Relaxed point defects in Hf2ZrN4 (Cmcm)

Each is one defect in a periodic cell, named by the atoms that it adds and removes. Nearby atoms may have rearranged, and its site needn't be the most stable one. Unless it was free, the lattice is the bulk crystal's, which may come from another functional.

Hf in place of one N atom (Hf29N55Zr14, charge +3), loosely relaxed in r2SCAN:
98
Lattice="0 -10.3618 0 0 0 10.4246 -10.867 -5.1809 0" pbc="T T T"
N -3.122 -10.353 0.046
N -6.206 -10.34 0.021
N -4.661 -5.155 0.035
N -7.748 -5.171 0.053
N 0 -10.297 0.177
Hf -10.865 -11.692 0.775
Hf -7.726 -11.681 0.766
Hf -4.664 -11.716 0.775
Hf -9.326 -6.556 0.795
Hf -6.202 -6.53 0.773
Hf -3.137 -6.502 0.766
Hf -1.542 -1.38 0.797
N -6.204 -13.157 1.256
N -9.315 -13.116 1.271
N -7.771 -7.984 1.258
N -4.668 -7.978 1.256
N -1.558 -7.936 1.273
N -3.101 -2.801 1.26
N -0.001 -2.811 1.26
Zr -10.861 -14.411 2.566
N -4.674 -10.654 2.601
N -1.577 -10.666 2.626
N -10.864 -10.648 2.598
N -7.781 -10.633 2.604
Zr -3.15 -9.158 2.59
Zr -9.295 -9.133 2.597
Zr -6.205 -9.145 2.591
N -9.299 -5.491 2.627
N -6.202 -5.48 2.603
N -3.093 -5.459 2.605
Zr -7.709 -3.975 2.592
Zr -4.656 -3.97 2.594
Zr -1.571 -3.963 2.605
N -9.314 -13.118 3.899
N -1.558 -7.933 3.906
N -6.204 -13.164 3.952
N -7.783 -7.981 3.965
N -4.668 -7.981 3.956
N -3.086 -2.803 3.963
N 0 -2.802 3.966
Hf -10.864 -11.668 4.355
Hf -7.724 -11.669 4.439
Hf -4.67 -11.726 4.425
Hf -9.32 -6.586 4.441
Hf -6.19 -6.543 4.423
Hf -3.132 -6.492 4.44
Hf -1.543 -1.404 4.438
N -3.156 -10.362 5.136
N -7.715 -5.185 5.134
N -6.215 -10.366 5.224
N 0 -10.273 5.217
N -4.655 -5.179 5.214
N -1.544 -5.205 5.233
N -9.328 -10.406 5.264
Hf -9.084 -14.192 5.619
Hf -1.777 -9.02 5.621
Hf -10.862 -9.068 5.959
Hf -7.775 -8.988 5.957
Hf -4.731 -9.005 5.986
Hf -6.128 -3.82 5.991
Hf -3.08 -3.802 5.956
N -7.773 -12.752 6.44
N -3.09 -7.562 6.445
N -9.323 -7.564 6.471
N -6.23 -7.551 6.473
N -4.636 -2.368 6.465
N -1.549 -2.377 6.471
Hf -10.858 -14.025 7.627
Zr -6.146 -11.565 7.809
Zr -3.097 -11.598 7.841
Zr -9.178 -11.423 7.844
N -4.623 -10.061 7.823
N -7.714 -10.015 7.831
N -1.512 -10.047 7.835
Zr -10.858 -6.625 7.81
Zr -7.762 -6.426 7.836
Zr -4.727 -6.402 7.805
Zr -1.703 -6.259 7.85
N -9.357 -4.879 7.838
N -6.235 -4.885 7.823
N -0.001 -4.893 7.825
N -3.148 -4.841 7.83
N -10.865 -12.79 9.165
N -7.743 -12.729 9.192
N -9.324 -7.551 9.179
N -6.225 -7.536 9.165
N -3.12 -7.545 9.193
N -4.642 -2.358 9.166
N -1.543 -2.369 9.182
Hf -7.77 -8.975 9.701
Hf -4.698 -8.985 9.658
Hf -6.175 -3.798 9.657
Hf -3.105 -3.793 9.7
Hf -0.005 -3.847 9.692
Hf -9.188 -14.165 9.923
Hf -1.679 -8.987 9.925
N -9.315 -10.382 10.379
N -1.556 -5.195 10.389

Hf in place of one N atom (Hf29N55Zr14, charge +5), loosely relaxed in r2SCAN:
98
Lattice="0 -10.3618 0 0 0 10.4246 -10.867 -5.1809 0" pbc="T T T"
N -10.857 -15.503 0.011
N -6.201 -10.34 0.032
N -3.088 -10.313 0.011
N -4.655 -5.16 -0.001
Hf -10.735 -11.807 0.318
Hf -3.233 -6.577 0.507
Hf -4.646 -11.705 0.748
Hf -9.314 -6.539 0.743
Hf -1.529 -1.275 0.696
Hf -7.726 -11.712 0.759
Hf -6.242 -6.545 0.769
N -9.328 -13.134 1.226
N -4.659 -7.963 1.238
N -1.526 -7.888 1.219
N -3.088 -2.759 1.248
N -0.009 -2.754 1.242
N -6.18 -13.156 1.266
N -7.783 -7.97 1.264
Zr -10.771 -14.405 2.597
N -7.828 -10.63 2.605
N -4.642 -10.639 2.604
N -1.542 -10.641 2.606
Zr -6.205 -9.175 2.605
Zr -3.134 -9.202 2.602
Zr -9.245 -9.084 2.605
Hf -1.309 -6.44 2.604
N -9.287 -5.47 2.605
N -2.965 -5.46 2.605
N -6.184 -5.446 2.605
Zr -7.729 -3.972 2.606
Zr -4.686 -3.952 2.602
Zr -1.595 -3.578 2.603
N -6.178 -13.156 3.941
N -7.784 -7.972 3.945
N -9.327 -13.138 3.977
N -4.66 -7.964 3.968
N -1.52 -7.895 3.987
N -3.085 -2.758 3.958
N -0.005 -2.761 3.964
Hf -6.242 -6.543 4.438
Hf -7.729 -11.714 4.452
Hf -4.65 -11.708 4.459
Hf -9.318 -6.541 4.466
Hf -1.533 -1.282 4.512
Hf -3.235 -6.578 4.7
Hf -10.736 -11.82 4.886
N -10.856 -15.515 5.218
N -6.2 -10.341 5.176
N -3.085 -10.316 5.201
N -7.747 -5.168 5.208
N -4.656 -5.165 5.213
N -1.514 -5.229 5.237
N -9.277 -10.388 5.292
Hf -9.235 -14.24 6.008
Hf -10.861 -8.966 5.957
Hf -7.76 -8.98 5.979
Hf -4.696 -9.023 5.99
Hf -1.564 -9.046 6.041
Hf -6.185 -3.803 5.972
Hf -3.08 -3.781 5.968
N -7.724 -12.74 6.464
N -9.31 -7.557 6.46
N -6.206 -7.552 6.462
N -3.097 -7.586 6.496
N -4.626 -2.374 6.456
N -1.54 -2.374 6.467
N -10.825 -12.794 6.571
Zr -6.186 -11.57 7.815
Zr -3.106 -11.58 7.818
Zr -9.235 -11.507 7.813
N -4.639 -10.081 7.815
N -1.539 -10.087 7.819
N -10.852 -10.048 7.816
N -7.714 -10.049 7.816
Zr -10.842 -6.408 7.808
Zr -7.738 -6.383 7.819
Zr -4.677 -6.357 7.813
Zr -1.547 -6.295 7.809
N -9.305 -4.914 7.818
N -6.193 -4.881 7.816
N -3.095 -4.863 7.816
N -10.827 -12.801 9.062
N -3.099 -7.586 9.135
N -7.723 -12.738 9.168
N -9.31 -7.553 9.171
N -6.208 -7.549 9.173
N -4.622 -2.368 9.172
N -1.539 -2.37 9.163
Hf -9.236 -14.235 9.629
Hf -4.696 -9.021 9.641
Hf -1.562 -9.041 9.593
Hf -10.863 -8.958 9.667
Hf -7.761 -8.982 9.651
Hf -6.184 -3.804 9.661
Hf -3.081 -3.78 9.669
N -9.279 -10.381 10.343
N -7.746 -5.168 10.42
N -1.509 -5.219 10.404

Hf in place of one N atom (Hf29N55Zr14, charge +7), loosely relaxed in r2SCAN:
98
Lattice="0 -10.3618 0 0 0 10.4246 -10.867 -5.1809 0" pbc="T T T"
N -10.859 -15.513 0.012
N -6.201 -10.345 0.037
N -3.087 -10.329 0.009
N -7.75 -5.166 0.009
Hf -10.743 -11.841 0.271
Hf -3.226 -6.583 0.519
Hf -4.659 -11.706 0.743
Hf -9.317 -6.506 0.712
Hf -1.535 -1.276 0.683
Hf -7.74 -11.706 0.769
Hf -6.229 -6.536 0.761
N -9.352 -13.122 1.233
N -4.659 -7.966 1.245
N -1.527 -7.893 1.234
N -6.187 -13.156 1.27
N -10.866 -7.985 1.263
N -7.788 -7.967 1.26
N -3.082 -2.772 1.251
Zr -10.775 -14.441 2.608
N -1.54 -10.662 2.604
N -7.859 -10.59 2.602
N -4.641 -10.65 2.603
Zr -6.17 -9.18 2.607
Zr -3.129 -9.213 2.613
Zr -9.168 -8.944 2.605
Hf -1.248 -6.473 2.606
N -9.286 -5.487 2.604
N -2.901 -5.478 2.601
N -6.183 -5.449 2.602
Zr -7.736 -3.979 2.602
Zr -4.71 -3.961 2.609
Zr -1.663 -3.551 2.618
N -6.187 -13.15 3.938
N -10.865 -7.965 3.95
N -7.786 -7.958 3.95
N -9.355 -13.115 3.98
N -4.656 -7.957 3.966
N -1.528 -7.885 3.982
N -3.087 -2.756 3.959
Hf -7.741 -11.703 4.437
Hf -6.23 -6.532 4.447
Hf -4.661 -11.701 4.467
Hf -9.315 -6.506 4.498
Hf -1.534 -1.268 4.527
Hf -3.224 -6.574 4.69
Hf -10.742 -11.833 4.941
N -10.86 -15.502 5.192
N -6.203 -10.332 5.16
N -3.086 -10.311 5.185
N -7.749 -5.159 5.2
N -4.655 -5.157 5.193
N -1.495 -5.211 5.181
N -9.288 -10.394 5.313
Hf -9.224 -14.227 6.024
Hf -10.856 -8.964 5.958
Hf -7.758 -8.978 5.979
Hf -4.699 -9.011 5.994
Hf -6.179 -3.789 5.971
Hf -3.081 -3.776 5.969
Hf -1.577 -9.045 6.053
N -7.723 -12.739 6.458
N -9.312 -7.554 6.463
N -3.097 -7.583 6.491
N -6.213 -7.548 6.46
N -4.618 -2.372 6.456
N -1.537 -2.375 6.468
N -10.834 -12.82 6.597
Zr -6.179 -11.565 7.819
Zr -3.102 -11.583 7.822
Zr -9.227 -11.482 7.822
N -4.637 -10.083 7.814
N -1.54 -10.094 7.817
N -7.704 -10.044 7.814
Zr -10.841 -6.417 7.82
Zr -7.739 -6.385 7.815
Zr -4.689 -6.349 7.823
Zr -1.559 -6.301 7.828
N -9.311 -4.917 7.815
N -6.196 -4.881 7.815
N -3.092 -4.869 7.812
N 0.001 -4.882 7.811
N -10.833 -12.826 9.041
N -3.096 -7.595 9.145
N -7.725 -12.743 9.175
N -9.313 -7.561 9.17
N -6.214 -7.553 9.173
N -4.618 -2.378 9.178
N -1.536 -2.385 9.168
Hf -9.222 -14.232 9.608
Hf -1.579 -9.054 9.583
Hf -4.701 -9.02 9.641
Hf -10.858 -8.972 9.672
Hf -7.76 -8.981 9.651
Hf -6.178 -3.794 9.66
Hf -3.082 -3.786 9.664
N -9.287 -10.408 10.304
N -4.655 -5.171 10.422
N -1.499 -5.236 10.413

Hf in place of one N atom (Hf29N55Zr14, charge +6, atomic moments summing to 0.5 μB), loosely relaxed in r2SCAN:
98
Lattice="0 -10.3618 0 0 0 10.4246 -10.867 -5.1809 0" pbc="T T T"
N -10.859 -15.507 0.013
N -6.201 -10.342 0.035
N -3.086 -10.319 0.015
N -7.75 -5.167 0.007
N -4.657 -5.165 0.003
Hf -10.741 -11.821 0.296
Hf -3.226 -6.578 0.512
Hf -4.654 -11.706 0.747
Hf -9.316 -6.522 0.728
Hf -1.533 -1.274 0.691
Hf -7.737 -11.708 0.765
Hf -6.237 -6.543 0.766
N -9.343 -13.125 1.23
N -4.658 -7.961 1.24
N -1.521 -7.885 1.227
N -6.186 -13.154 1.268
N -7.792 -7.975 1.265
N -3.085 -2.767 1.25
N -0.003 -2.775 1.252
Zr -10.772 -14.423 2.6
N -7.842 -10.605 2.603
N -4.643 -10.645 2.603
N -1.539 -10.647 2.604
Zr -6.184 -9.179 2.609
Zr -3.132 -9.209 2.607
Zr -9.219 -9.021 2.605
Hf -1.284 -6.431 2.604
N -9.286 -5.479 2.604
N -2.938 -5.462 2.605
N -6.182 -5.45 2.604
Zr -7.732 -3.981 2.609
Zr -4.695 -3.961 2.605
Zr -1.612 -3.554 2.6
N -6.184 -13.151 3.942
N -7.789 -7.969 3.945
N -9.342 -13.125 3.98
N -4.657 -7.958 3.969
N -1.519 -7.883 3.982
N -3.084 -2.762 3.959
N 0.001 -2.773 3.956
Hf -7.738 -11.706 4.445
Hf -6.236 -6.539 4.444
Hf -4.654 -11.705 4.462
Hf -9.317 -6.522 4.481
Hf -1.535 -1.276 4.518
Hf -3.226 -6.574 4.697
Hf -10.741 -11.824 4.91
N -10.858 -15.515 5.212
N -6.201 -10.341 5.168
N -3.084 -10.319 5.193
N -7.749 -5.168 5.202
N -4.657 -5.169 5.213
N -1.506 -5.224 5.221
N -9.285 -10.389 5.302
Hf -9.227 -14.241 6.016
Hf -10.857 -8.971 5.961
Hf -7.759 -8.983 5.979
Hf -4.698 -9.025 5.991
Hf -1.571 -9.05 6.044
Hf -6.181 -3.801 5.971
Hf -3.082 -3.784 5.967
N -7.725 -12.744 6.457
N -9.309 -7.562 6.459
N -6.208 -7.557 6.458
N -3.098 -7.591 6.49
N -4.624 -2.377 6.453
N -1.538 -2.38 6.464
N -10.824 -12.81 6.578
Zr -6.183 -11.567 7.813
Zr -3.104 -11.584 7.815
Zr -9.225 -11.491 7.812
N -10.859 -10.058 7.817
N -4.638 -10.085 7.817
N -1.541 -10.091 7.819
N -7.705 -10.047 7.816
Zr -10.841 -6.411 7.808
Zr -7.735 -6.388 7.814
Zr -4.686 -6.348 7.812
Zr -1.555 -6.293 7.808
N -9.304 -4.919 7.819
N -6.198 -4.882 7.818
N -3.095 -4.869 7.819
N -10.827 -12.806 9.052
N -3.099 -7.587 9.139
N -7.725 -12.739 9.173
N -9.311 -7.556 9.17
N -6.209 -7.55 9.174
N -4.622 -2.373 9.176
N -1.538 -2.375 9.164
Hf -9.228 -14.232 9.618
Hf -7.761 -8.98 9.65
Hf -4.699 -9.019 9.639
Hf -1.571 -9.039 9.587
Hf -10.859 -8.961 9.668
Hf -6.181 -3.797 9.662
Hf -3.082 -3.778 9.668
N -9.285 -10.387 10.329
N -1.504 -5.219 10.422

Zr in place of one N atom (Hf28N55Zr15, charge +3), relaxed in r2SCAN:
98
Lattice="0 -10.3618 0 0 0 10.4246 -10.867 -5.1809 0" pbc="T T T"
N -6.206 -10.343 0.022
N -3.121 -10.349 0.047
N -4.662 -5.157 0.034
N -7.748 -5.167 0.054
N 0 -10.298 0.164
Hf -10.864 -11.686 0.782
Hf -7.726 -11.68 0.766
Hf -4.661 -11.714 0.774
Hf -9.325 -6.552 0.792
Hf -6.203 -6.529 0.772
Hf -3.138 -6.501 0.766
Hf -1.542 -1.376 0.794
N -6.202 -13.156 1.255
N -9.317 -13.113 1.273
N -7.772 -7.981 1.259
N -4.669 -7.978 1.255
N -1.556 -7.933 1.273
N -3.099 -2.799 1.261
N 0 -2.805 1.26
Zr -10.862 -14.41 2.564
N -4.675 -10.654 2.602
N -1.573 -10.668 2.626
N -10.863 -10.646 2.605
N -7.781 -10.634 2.607
Zr -3.147 -9.16 2.585
Zr -9.295 -9.135 2.596
Zr -6.206 -9.146 2.589
N -9.302 -5.491 2.627
N -6.2 -5.481 2.604
N -3.092 -5.459 2.608
Zr -7.711 -3.977 2.586
Zr -4.655 -3.969 2.591
Zr -1.57 -3.964 2.603
N -6.204 -13.168 3.948
N -9.313 -13.121 3.893
N -1.559 -7.935 3.902
N -7.782 -7.982 3.964
N -4.667 -7.985 3.951
N -3.085 -2.804 3.961
N 0.001 -2.802 3.965
Hf -10.864 -11.675 4.363
Hf -7.724 -11.676 4.44
Hf -4.673 -11.732 4.423
Hf -9.319 -6.591 4.439
Hf -6.186 -6.549 4.422
Hf -3.134 -6.498 4.44
Hf -1.543 -1.409 4.437
N -3.158 -10.358 5.128
N -7.711 -5.181 5.126
N -6.215 -10.369 5.224
N 0.001 -10.269 5.215
N -4.656 -5.18 5.214
N -1.546 -5.205 5.233
N -9.326 -10.406 5.265
Hf -9.083 -14.19 5.612
Hf -1.778 -9.018 5.618
Hf -10.862 -9.066 5.958
Hf -7.773 -8.986 5.956
Hf -4.733 -9.002 5.986
Hf -6.127 -3.814 5.991
Hf -3.083 -3.8 5.955
N -7.778 -12.752 6.445
N -3.088 -7.562 6.448
N -9.323 -7.563 6.472
N -6.23 -7.548 6.475
N -4.636 -2.364 6.467
N -1.549 -2.377 6.471
Zr -10.861 -14.022 7.609
Zr -6.15 -11.565 7.813
Zr -3.099 -11.604 7.844
Zr -9.179 -11.416 7.847
N -4.624 -10.062 7.82
N -1.524 -10.057 7.832
N -7.713 -10.011 7.831
Zr -10.858 -6.631 7.815
Zr -7.759 -6.434 7.839
Zr -4.724 -6.4 7.808
N -9.346 -4.889 7.836
N -6.236 -4.886 7.821
N -0.003 -4.886 7.825
N -3.151 -4.836 7.829
Zr -1.706 -6.253 7.854
N -10.866 -12.771 9.171
N -7.744 -12.731 9.194
N -9.325 -7.557 9.181
N -6.223 -7.537 9.166
N -3.122 -7.548 9.195
N -4.642 -2.359 9.167
N -1.543 -2.375 9.184
Hf -7.769 -8.978 9.704
Hf -4.701 -8.988 9.657
Hf -0.005 -3.852 9.699
Hf -6.173 -3.799 9.656
Hf -3.105 -3.796 9.703
Hf -9.189 -14.161 9.929
Hf -1.679 -8.985 9.927
N -9.313 -10.379 10.387
N -1.557 -5.193 10.398

Zr in place of one N atom (Hf28N55Zr15, charge +5), loosely relaxed in r2SCAN:
98
Lattice="0 -10.3618 0 0 0 10.4246 -10.867 -5.1809 0" pbc="T T T"
N -10.857 -15.506 0.001
N -6.202 -10.339 0.033
N -3.089 -10.316 0.003
N -4.651 -5.163 0.001
Hf -10.743 -11.825 0.31
Hf -3.227 -6.583 0.515
Hf -4.648 -11.702 0.749
Hf -9.315 -6.537 0.742
Hf -1.528 -1.275 0.688
Hf -7.73 -11.712 0.76
Hf -6.24 -6.545 0.77
N -9.335 -13.133 1.229
N -4.656 -7.964 1.24
N -1.525 -7.899 1.224
N -3.09 -2.756 1.247
N -0.009 -2.749 1.24
N -6.182 -13.156 1.266
N -7.782 -7.969 1.264
Zr -10.78 -14.407 2.603
N -1.544 -10.65 2.605
N -7.834 -10.629 2.604
N -4.638 -10.637 2.604
Zr -6.201 -9.176 2.605
Zr -3.125 -9.195 2.602
Zr -9.237 -9.071 2.605
Zr -1.271 -6.393 2.607
N -9.289 -5.47 2.605
N -6.185 -5.445 2.604
N -2.955 -5.448 2.606
Zr -7.732 -3.971 2.606
Zr -4.691 -3.945 2.602
Zr -1.599 -3.552 2.604
N -6.18 -13.154 3.941
N -7.784 -7.97 3.946
N -9.335 -13.134 3.977
N -4.658 -7.964 3.966
N -1.521 -7.907 3.987
N -3.087 -2.753 3.959
N -0.007 -2.754 3.967
Hf -6.242 -6.542 4.436
Hf -7.734 -11.711 4.452
Hf -4.653 -11.704 4.459
Hf -9.319 -6.539 4.466
Hf -1.533 -1.279 4.52
Hf -3.231 -6.584 4.692
Hf -10.746 -11.834 4.896
N -10.856 -15.51 5.215
N -6.202 -10.338 5.174
N -3.087 -10.318 5.209
N -7.747 -5.165 5.207
N -4.652 -5.166 5.208
N -1.511 -5.229 5.217
N -9.28 -10.395 5.297
Hf -9.233 -14.243 6.01
Hf -10.86 -8.969 5.953
Hf -7.764 -8.98 5.979
Hf -4.698 -9.022 5.991
Hf -1.568 -9.05 6.042
Hf -6.183 -3.804 5.97
Hf -3.081 -3.782 5.966
N -7.724 -12.74 6.463
N -9.312 -7.557 6.46
N -6.207 -7.552 6.461
N -3.096 -7.583 6.495
N -4.626 -2.375 6.456
N -1.54 -2.377 6.468
N -10.824 -12.793 6.579
Zr -6.187 -11.573 7.816
Zr -3.107 -11.583 7.817
Zr -9.235 -11.505 7.814
N -4.641 -10.081 7.815
N -1.538 -10.089 7.819
N -10.857 -10.048 7.816
N -7.714 -10.047 7.816
Zr -10.842 -6.415 7.812
Zr -7.737 -6.386 7.819
Zr -4.677 -6.358 7.814
Zr -1.549 -6.298 7.811
N -9.305 -4.916 7.816
N -6.191 -4.882 7.815
N -3.091 -4.863 7.815
N -10.822 -12.803 9.056
N -3.097 -7.583 9.137
N -7.722 -12.738 9.168
N -9.311 -7.556 9.172
N -6.209 -7.55 9.174
N -4.621 -2.369 9.173
N -1.539 -2.375 9.163
Hf -9.232 -14.241 9.625
Hf -4.697 -9.022 9.64
Hf -1.565 -9.046 9.591
Hf -10.862 -8.966 9.673
Hf -7.763 -8.984 9.652
Hf -6.182 -3.805 9.663
Hf -3.082 -3.782 9.67
N -9.282 -10.389 10.338
N -7.744 -5.168 10.419
N -1.506 -5.223 10.419

Zr in place of one N atom (Hf28N55Zr15, charge +7), relaxed in r2SCAN:
98
Lattice="0 -10.3618 0 0 0 10.4246 -10.867 -5.1809 0" pbc="T T T"
N -10.859 -15.516 0.006
N -6.202 -10.343 0.039
N -3.088 -10.33 0.004
N -7.75 -5.168 0.01
N -4.654 -5.173 0
N -1.497 -5.237 0
Hf -10.743 -11.848 0.267
Hf -3.221 -6.587 0.519
Hf -4.66 -11.703 0.742
Hf -9.316 -6.506 0.71
Hf -1.535 -1.274 0.677
Hf -7.743 -11.706 0.77
Hf -6.228 -6.537 0.762
N -9.352 -13.124 1.233
N -4.656 -7.965 1.245
N -1.526 -7.9 1.236
N -3.085 -2.766 1.249
N -6.188 -13.154 1.269
N -10.866 -7.986 1.263
N -7.787 -7.967 1.259
Zr -10.78 -14.437 2.608
N -1.54 -10.667 2.604
N -7.864 -10.588 2.602
N -4.638 -10.648 2.603
Zr -6.164 -9.182 2.607
Zr -3.122 -9.208 2.613
Zr -9.165 -8.936 2.606
Zr -1.224 -6.433 2.604
N -9.29 -5.487 2.604
N -2.903 -5.461 2.602
N -6.184 -5.449 2.603
Zr -7.742 -3.981 2.603
Zr -4.719 -3.954 2.607
Zr -1.67 -3.531 2.614
N -6.189 -13.148 3.939
N -9.355 -13.117 3.979
N -10.865 -7.966 3.95
N -7.785 -7.958 3.95
N -4.654 -7.956 3.965
N -1.525 -7.89 3.979
N -3.089 -2.752 3.961
Hf -7.744 -11.702 4.437
Hf -6.229 -6.533 4.446
Hf -4.662 -11.699 4.468
Hf -9.315 -6.505 4.499
Hf -1.535 -1.268 4.532
Hf -3.218 -6.577 4.69
Hf -10.743 -11.84 4.945
N -10.859 -15.504 5.197
N -6.204 -10.329 5.157
N -3.086 -10.312 5.188
N -7.749 -5.159 5.197
N -4.654 -5.161 5.197
N -1.495 -5.215 5.181
N -9.291 -10.396 5.314
Hf -9.221 -14.227 6.027
Hf -10.858 -8.966 5.957
Hf -7.76 -8.978 5.979
Hf -4.699 -9.012 5.994
Hf -6.179 -3.789 5.971
Hf -3.081 -3.779 5.969
Hf -1.577 -9.048 6.053
N -7.723 -12.738 6.458
N -9.312 -7.556 6.463
N -3.096 -7.583 6.49
N -6.213 -7.549 6.46
N -4.619 -2.373 6.456
N -1.539 -2.378 6.468
N -10.833 -12.824 6.599
Zr -6.179 -11.567 7.819
Zr -3.104 -11.584 7.823
Zr -9.228 -11.48 7.823
N -4.639 -10.083 7.814
N -1.541 -10.097 7.816
N -7.703 -10.045 7.814
Zr -10.841 -6.42 7.82
Zr -7.737 -6.387 7.815
Zr -4.688 -6.347 7.821
Zr -1.56 -6.302 7.824
N -9.309 -4.921 7.815
N -6.197 -4.882 7.815
N -3.091 -4.87 7.814
N -0.001 -4.883 7.812
N -10.833 -12.831 9.038
N -3.096 -7.594 9.144
N -7.724 -12.744 9.175
N -9.314 -7.563 9.171
N -6.214 -7.554 9.174
N -4.619 -2.381 9.179
N -1.537 -2.388 9.168
Hf -9.219 -14.233 9.605
Hf -1.579 -9.055 9.58
Hf -4.701 -9.02 9.639
Hf -10.859 -8.975 9.674
Hf -7.761 -8.982 9.651
Hf -6.178 -3.794 9.662
Hf -3.082 -3.789 9.666
N -9.29 -10.412 10.299

Zr in place of one N atom (Hf28N55Zr15, charge +4, atomic moments summing to 0.5 μB), relaxed in r2SCAN:
98
Lattice="0 -10.3618 0 0 0 10.4246 -10.867 -5.1809 0" pbc="T T T"
N -3.117 -10.352 0.043
N -6.205 -10.34 0.03
N -4.663 -5.153 0.045
N -7.751 -5.168 0.055
N 0.001 -10.299 0.167
Hf -10.864 -11.697 0.755
Hf -7.723 -11.685 0.769
Hf -4.662 -11.712 0.776
Hf -9.326 -6.548 0.794
Hf -6.202 -6.525 0.775
Hf -3.139 -6.506 0.769
Hf -1.541 -1.373 0.795
N -6.202 -13.156 1.258
N -9.321 -13.114 1.268
N -7.775 -7.984 1.261
N -4.669 -7.979 1.258
N -1.552 -7.936 1.268
N -3.095 -2.8 1.264
N 0 -2.815 1.254
Zr -10.862 -14.411 2.558
N -4.674 -10.656 2.605
N -1.572 -10.669 2.631
N -10.865 -10.634 2.568
N -7.787 -10.635 2.607
Zr -6.205 -9.152 2.585
Zr -3.148 -9.164 2.584
Zr -9.287 -9.128 2.595
N -9.302 -5.492 2.632
N -6.201 -5.481 2.607
N -3.085 -5.46 2.609
Zr -7.71 -3.98 2.583
Zr -4.657 -3.976 2.587
Zr -1.578 -3.954 2.603
N -9.325 -13.124 3.901
N -1.544 -7.938 3.914
N -6.207 -13.17 3.955
N -7.784 -7.982 3.966
N -4.663 -7.986 3.957
N -3.084 -2.804 3.965
N 0 -2.796 3.966
Hf -10.862 -11.649 4.295
Hf -7.732 -11.68 4.444
Hf -4.681 -11.734 4.422
Hf -9.318 -6.604 4.436
Hf -6.178 -6.552 4.422
Hf -3.125 -6.502 4.446
Hf -1.543 -1.419 4.435
N -3.17 -10.358 5.122
N -7.701 -5.184 5.122
N -9.336 -10.404 5.24
N -6.22 -10.374 5.234
N 0 -10.257 5.245
N -4.652 -5.186 5.226
N -1.537 -5.207 5.217
Hf -9.055 -14.218 5.609
Hf -1.808 -9.043 5.621
Hf -10.862 -9.079 5.959
Hf -7.779 -8.982 5.951
Hf -4.75 -9.004 5.994
Hf -6.112 -3.814 5.999
Hf -3.078 -3.795 5.951
N -7.798 -12.757 6.452
N -9.324 -7.562 6.473
N -3.071 -7.568 6.457
N -6.235 -7.548 6.476
N -4.632 -2.364 6.47
N -1.549 -2.375 6.473
Zr -10.858 -14.002 7.553
Zr -6.135 -11.563 7.817
N -4.619 -10.065 7.823
N -7.702 -10.001 7.837
N -1.508 -10.033 7.823
Zr -10.86 -6.619 7.805
Zr -7.766 -6.439 7.848
Zr -4.74 -6.399 7.808
N -9.357 -4.864 7.829
N -6.241 -4.887 7.825
N -0.002 -4.902 7.826
N -3.162 -4.826 7.836
Zr -3.095 -11.608 7.856
Zr -9.15 -11.385 7.931
Zr -1.733 -6.221 7.932
N -10.865 -12.792 9.151
N -7.738 -12.729 9.2
N -9.325 -7.55 9.179
N -6.222 -7.534 9.167
N -3.127 -7.547 9.201
N -4.642 -2.357 9.169
N -1.542 -2.369 9.182
Hf -7.763 -8.969 9.715
Hf -4.697 -8.987 9.664
Hf -6.176 -3.8 9.662
Hf -3.111 -3.79 9.715
Hf -0.006 -3.839 9.694
Hf -9.194 -14.166 9.92
Hf -1.672 -8.99 9.916
N -9.309 -10.401 10.338
N -1.561 -5.216 10.348
